Relaxed crystal structures

NbW2 (Fmmm), relaxed in r2SCAN:
{"group": "Fmmm", "cell": {"a": 3.199, "b": 4.529, "c": 13.636}, "sites": [["Nb", "4a", 0, 0, 0], ["W", "8i", 0, 0, 0.3304]]}

Nb3Te4S2 (C2/m), relaxed in r2SCAN:
{"group": "C2/m", "cell": {"a": 15.017, "b": 3.616, "c": 9.319, "beta": 112.46}, "sites": [["Nb", "2a", 0, 0, 0], ["Nb", "4i", 0.3613, 0, 0.7165], ["Te", "4i", 0.3018, 0, 0.3776], ["Te", "4i", 0.357, 0, 0.0032], ["S", "4i", 0.0351, 0, 0.2914]]}

NbTeSe (R3m), relaxed in r2SCAN:
{"group": "R3m", "cell": {"a": 3.606, "c": 20.773}, "sites": [["Nb", "3a", 0, 0, 0], ["Te", "3a", 0, 0, 0.425], ["Se", "3a", 0, 0, 0.2575]]}

Nb4CoP (P4/mcc), relaxed in r2SCAN:
{"group": "P4/mcc", "cell": {"a": 6.122, "c": 4.999}, "sites": [["Nb", "8m", 0.1579, 0.3337, 0], ["Co", "2a", 0, 0, 0.25], ["P", "2c", 0.5, 0.5, 0.25]]}

Hf2NbTc3 (P4/mmm), relaxed in r2SCAN:
{"group": "P4/mmm", "cell": {"a": 3.215, "c": 9.692}, "sites": [["Hf", "2g", 0, 0, 0.3327], ["Nb", "1a", 0, 0, 0], ["Tc", "1d", 0.5, 0.5, 0.5], ["Tc", "2h", 0.5, 0.5, 0.1592]]}
